Relaxed point defects in SbTi4Ni15 (P4/m)

Each is one defect in a periodic cell, named by the atoms that it adds and removes. Nearby atoms may have rearranged, and its site needn't be the most stable one. Unless it was free, the lattice is the bulk crystal's, which may come from another functional.

One interstitial C atom (CNi60Sb4Ti16), relaxed in r2SCAN with the lattice free:
81
Lattice="8.069 0 7.2102 0 8.069 7.2102 -8.069 0 7.2102" pbc="T T T"
Ni 2.492 0.808 3.613
Ni -0.83 2.463 3.608
Ni -1.676 0.83 5.403
Ni 0.85 1.667 5.419
Ni 3.239 2.413 5.409
Ni -2.422 3.219 5.413
Ni 0.005 4.02 5.411
Ni -5.577 0.808 7.209
Ni 2.483 0.821 7.214
Ti -3.218 1.547 7.169
Ti 4.819 1.615 7.219
Ni -0.817 2.472 7.209
Ti 1.635 3.241 7.219
Ni 4.04 4.02 7.21
Ti -1.556 4.831 7.169
Ni 0.841 5.577 7.214
Sb 0.005 8.054 7.22
Ni -1.679 0.826 9.016
Ni 6.381 0.832 9.016
Ni -7.223 1.67 9.016
Ni 0.852 1.679 9.016
Ni -4.857 2.354 9.016
Ni 3.237 2.419 9.016
Ni -2.364 3.192 9.016
Ni 5.641 3.217 9.016
C -4.029 4.02 9.016
Ni 0.009 4.027 9.016
Ni 2.439 4.823 9.016
Ni -3.201 5.685 9.016
Ni -0.835 6.37 9.016
Ni 1.699 7.207 9.016
Ni 2.483 0.821 10.819
Ti 4.819 1.615 10.813
Ni -0.817 2.472 10.823
Ti 1.635 3.241 10.813
Ni 4.04 4.02 10.823
Ti 6.445 4.799 10.813
Ni 0.841 5.577 10.819
Ti 3.261 6.425 10.813
Ni -2.481 7.232 10.823
Sb 0.005 8.054 10.813
Ti -3.218 1.547 10.863
Ti -6.502 3.209 10.863
Ni -4.029 4.02 10.878
Ti -1.556 4.831 10.863
Ti -4.84 6.492 10.863
Ni -1.676 0.83 12.629
Ni 0.85 1.667 12.613
Ni 3.239 2.413 12.623
Ni -2.422 3.219 12.619
Ni 0.005 4.02 12.621
Ni -5.636 4.821 12.619
Ni 2.433 4.821 12.623
Ni -3.228 5.627 12.619
Ni 4.841 5.627 12.623
Ni -0.839 6.373 12.629
Ni 7.23 6.373 12.613
Ni -6.382 7.21 12.629
Ni 1.687 7.21 12.613
Ni -4.029 8.054 12.621
Ni 4.04 8.054 12.621
Ni -0.83 2.463 14.424
Ti 1.567 3.209 14.38
Ni 4.04 4.02 14.365
Ti -1.624 4.799 14.43
Ni 0.828 5.567 14.419
Ti -4.808 6.425 14.43
Ti 3.229 6.492 14.38
Ni -2.472 7.218 14.424
Ni 5.588 7.232 14.419
Sb 0.005 8.054 14.43
Ni 0.002 4.012 16.226
Ni 2.375 4.848 16.226
Ni -3.226 5.621 16.226
Ni -0.841 6.361 16.226
Ni 1.69 7.214 16.226
Ni -4.021 8.051 16.226
Ni 4.032 8.057 16.226
Ni 0.828 5.567 18.033
Ni -2.472 7.218 18.029
Sb 0.005 8.054 18.023
